Relaxed surfaces of Cd3TeS2 (Cmc21)

Miller indices refer to the conventional cell with roughly a = 12.9 Å, b = 7.5 Å, c = 7.0 Å. A slab's termination, or an adsorbate's site, needn't be the most stable one. Unless it was free, the lattice is the bulk crystal's, which may come from another functional.

A (110) slab (12 Cd, 8 S and 4 Te atoms), relaxed in r2SCAN:
24
Lattice="7.0346 0 0 0 7.4774 0 0 0 25.1573" pbc="T T F"
Te 6.169 1.448 6.937
S 2.634 6.184 7.127
Cd 0.276 6.555 7.747
Cd 3.631 0.854 7.835
Cd 3.538 4.913 9.098
Cd 0.009 2.602 9.347
S 6.105 5.01 9.325
S 2.605 2.55 9.414
S 6.104 1.38 11.434
Te 2.565 6.324 11.4
Cd 6.755 6.375 11.399
Cd 3.54 1.509 11.579
Cd 0.022 2.359 13.579
S 2.586 2.488 13.724
Cd 3.238 4.97 13.758
Te 6.082 5.022 13.757
S 6.122 1.318 15.744
Cd 3.526 1.266 15.81
S 2.588 6.335 15.832
Cd 0.021 6.432 16.059
Cd 0.114 3.014 17.323
Cd 3.794 4.79 17.41
S 6.151 5.162 18.03
Te 2.652 2.42 18.22

A (100) slab (12 Cd, 8 S and 4 Te atoms), relaxed in r2SCAN with the first 8 atoms held:
24
Lattice="7.0346 0 0 0 7.4515 0 0 0 25.1268" pbc="T T F"
Te 2.63 1.3 11.454
Cd 6.838 1.447 11.454
Cd 3.321 6.005 11.454
Te 6.147 6.152 11.454
S 6.16 2.513 13.673
S 2.643 4.939 13.673
Cd 3.604 2.573 13.78
Cd 0.087 4.878 13.78
S 2.683 1.25 7.123
S 6.201 6.202 7.123
Cd 0.353 0.81 7.778
Cd 3.87 6.641 7.778
Cd 3.583 2.563 9.075
Cd 0.066 4.889 9.075
S 6.166 2.506 9.216
S 2.649 4.945 9.216
Cd 0.017 1.192 15.715
S 2.618 1.231 15.706
S 6.135 6.221 15.706
Cd 3.535 6.259 15.715
Cd 3.637 2.759 17.424
Cd 0.12 4.693 17.424
Te 6.225 2.22 18.202
Te 2.708 5.231 18.202

A (310) slab (18 Cd, 12 S and 6 Te atoms), relaxed in r2SCAN:
36
Lattice="7.0346 0 0 0 12.9214 0 0 0 23.3094" pbc="T T F"
Te 2.767 10.82 6.864
S 2.687 6.422 7.116
S 2.641 2.154 7.246
Cd 0.25 10.963 7.832
Cd 0.398 6.264 7.878
Cd 0.369 2.173 8.105
Cd 3.496 4.309 8.212
Cd 3.176 8.521 8.438
Cd 3.478 0.104 8.461
S 6.083 4.273 8.564
Te 6.055 8.577 8.599
S 6.103 0.086 8.668
Te 2.519 4.388 10.921
S 2.547 12.853 10.902
S 2.553 8.668 10.973
Cd 6.712 4.507 11.077
Cd 7.018 12.756 11.083
Cd 0 8.646 11.273
Cd 3.517 10.781 12.037
Cd 3.195 1.998 12.232
Cd 3.5 6.671 12.227
S 6.071 10.759 12.337
Te 6.036 2.117 12.388
S 6.065 6.574 12.407
S 2.586 6.419 14.641
S 2.566 2.232 14.746
Te 2.537 10.85 14.711
Cd 6.996 6.402 14.848
Cd 6.693 10.906 14.871
Cd 7.014 2.197 15.097
Cd 3.887 4.333 15.205
Cd 3.916 0.241 15.432
Cd 3.767 8.464 15.478
S 6.158 4.352 16.063
S 6.204 0.084 16.193
Te 6.284 8.607 16.445

A (010) slab (18 Cd, 12 S and 6 Te atoms), relaxed in r2SCAN:
36
Lattice="7.0346 0 0 0 12.9662 0 0 0 23.2527" pbc="T T F"
Te 6.227 6.483 6.965
S 6.2 2.226 7.103
S 6.2 10.74 7.103
Cd 3.901 2.339 7.843
Cd 3.901 10.627 7.843
Cd 3.731 6.483 8.044
Cd 6.702 0 8.142
Cd 7.003 4.219 8.443
Cd 7.003 8.747 8.443
Te 2.519 0 8.455
S 2.587 4.311 8.644
S 2.587 8.656 8.644
Te 6.054 0 10.95
S 6.072 4.293 10.89
S 6.072 8.673 10.89
Cd 3.509 4.158 11.068
Cd 3.509 8.809 11.068
Cd 3.23 0 11.232
Cd 6.747 6.483 12.021
Cd 7.026 2.326 12.185
Cd 7.026 10.641 12.185
Te 2.537 6.483 12.303
S 2.555 2.19 12.363
S 2.555 10.776 12.363
S 6.105 2.172 14.608
S 6.105 10.794 14.608
Cd 3.486 2.264 14.81
Te 6.036 6.483 14.798
Cd 3.486 10.702 14.81
Cd 3.185 6.483 15.111
Cd 0.214 0 15.208
Cd 0.384 4.144 15.41
Cd 0.384 8.822 15.41
S 2.682 4.257 16.15
S 2.682 8.709 16.15
Te 2.71 0 16.288
